Relaxed structures: Pm-3m Ti3AlN(100) on P4mm BaTiO3(100)

1 cell of Ti3AlN(100) on 1 of BaTiO3(100), with [001] along [010]; the film is strained by −1.8% and −3.2% in the plane and +2.9% along its normal. The learned potential PET-MAD placed the film on the substrate, for up to three pairs of terminations. DFT then relaxed up to 6 Å on each side of the interface, with the rest of the substrate held and the rest of the film rigid, and the same atoms of each slab alone.

The interface (3 Al, 5 Ba, 3 N, 15 O and 14 Ti atoms), relaxed in r2SCAN+rVV10:
40
Lattice="3.9762 0 0 0 4.0379 0 0 0 44.8" pbc="T T F"
O 1.981 1.968 7.237
Ba 0.01 0.02 7.282
O 3.968 1.98 9.148
Ti 2.004 2.074 9.13
O 1.986 3.969 9.14
Ba 0.004 0.014 11.188
O 1.986 1.972 11.177
O 0 1.974 13.148
Ti 1.988 2.087 13.148
O 1.988 3.953 13.148
Ba 0 0.013 15.136
O 1.988 1.974 15.136
O 0 1.974 17.124
Ti 1.988 2.087 17.124
O 1.988 3.953 17.124
Ba 0 0.013 19.112
O 1.988 1.974 19.112
O 0.018 1.974 21.108
Ti 1.962 2.083 21.101
O 1.995 3.953 21.108
O 1.993 1.983 23.073
Ba 3.973 4.03 23.082
O 0.002 1.995 25.122
Ti 1.99 1.993 25.069
O 1.99 4.013 25.127
Ti 0.002 1.995 27.104
N 1.99 1.995 27.108
Ti 1.99 4.013 27.103
Ti 1.991 1.994 29.22
Al 0.002 4.013 29.186
Ti 0.002 1.993 31.338
N 1.989 1.994 31.327
Ti 1.991 4.012 31.337
Al 0.001 4.012 33.421
Ti 1.992 1.992 33.451
N 1.985 1.994 35.545
Ti 1.99 4.012 35.542
Ti 3.972 1.99 35.553
Ti 1.989 1.993 37.606
Al 0.001 4.013 37.572

The strained slab of Pm-3m Ti3AlN(100) alone (3 Al, 3 N and 9 Ti atoms), relaxed in r2SCAN+rVV10:
15
Lattice="3.9762 0 0 0 4.0379 0 0 0 24" pbc="T T F"
N 1.991 1.987 6.668
Ti 0.003 1.987 6.999
Ti 1.991 4.006 7.012
Ti 1.992 1.987 8.94
Al 0.003 4.006 8.928
N 1.991 1.987 11.039
Ti 0.003 1.986 11.057
Ti 1.992 4.006 11.059
Al 0.003 4.006 13.132
Ti 1.994 1.985 13.162
N 1.986 1.987 15.256
Ti 3.974 1.984 15.264
Ti 1.992 4.006 15.252
Ti 1.99 1.986 17.316
Al 0.003 4.007 17.283

The interface (3 Al, 5 Ba, 3 N, 15 O and 14 Ti atoms), relaxed in r2SCAN+rVV10:
40
Lattice="3.9762 0 0 0 4.0379 0 0 0 44.8" pbc="T T F"
Ba 0.01 0.02 7.215
O 1.981 1.968 7.17
O 3.968 1.98 9.081
Ti 2.004 2.074 9.063
O 1.986 3.969 9.073
Ba 0.004 0.014 11.12
O 1.986 1.972 11.11
O 0 1.974 13.08
Ti 1.988 2.087 13.08
O 1.988 3.953 13.08
Ba 0 0.013 15.069
O 1.988 1.974 15.069
O 0 1.974 17.057
Ti 1.988 2.087 17.057
O 1.988 3.953 17.057
Ba 0 0.013 19.045
O 1.988 1.974 19.045
Ti 1.991 2.027 21.011
O 1.987 3.996 21.045
O 3.974 1.991 21.058
O 1.987 1.996 23.033
Ba 0 4.021 23.017
Ti 1.987 1.996 24.951
O 1.988 4.016 25.074
O 0 1.996 25.151
Al 3.975 1.995 27.061
Ti 1.987 4.014 27.079
Ti 3.975 4.013 29.043
Ti 1.987 1.994 29.08
N 1.987 4.013 29.181
Al 3.975 1.993 31.23
Ti 1.988 4.011 31.235
Ti 1.989 1.994 33.349
N 1.986 4.013 33.334
Ti 3.974 4.011 33.349
Al 0.002 1.996 35.456
Ti 1.989 4.015 35.452
Ti 1.987 1.995 37.375
Ti 3.975 4.016 37.374
N 1.989 4.013 37.72

The strained slab of Pm-3m Ti3AlN(100) alone (3 Al, 3 N and 9 Ti atoms), relaxed in r2SCAN+rVV10:
15
Lattice="3.9762 0 0 0 4.0379 0 0 0 24" pbc="T T F"
Al 3.975 1.99 6.674
Ti 1.988 4.009 6.663
Ti 1.987 1.989 8.735
N 1.986 4.008 8.735
Ti 3.975 4.008 8.722
Al 3.975 1.988 10.835
Ti 1.988 4.007 10.834
Ti 1.988 1.989 12.949
N 1.986 4.008 12.934
Ti 3.973 4.006 12.948
Al 0.001 1.991 15.056
Ti 1.988 4.01 15.052
Ti 1.986 1.989 16.975
Ti 3.974 4.011 16.974
N 1.988 4.008 17.32
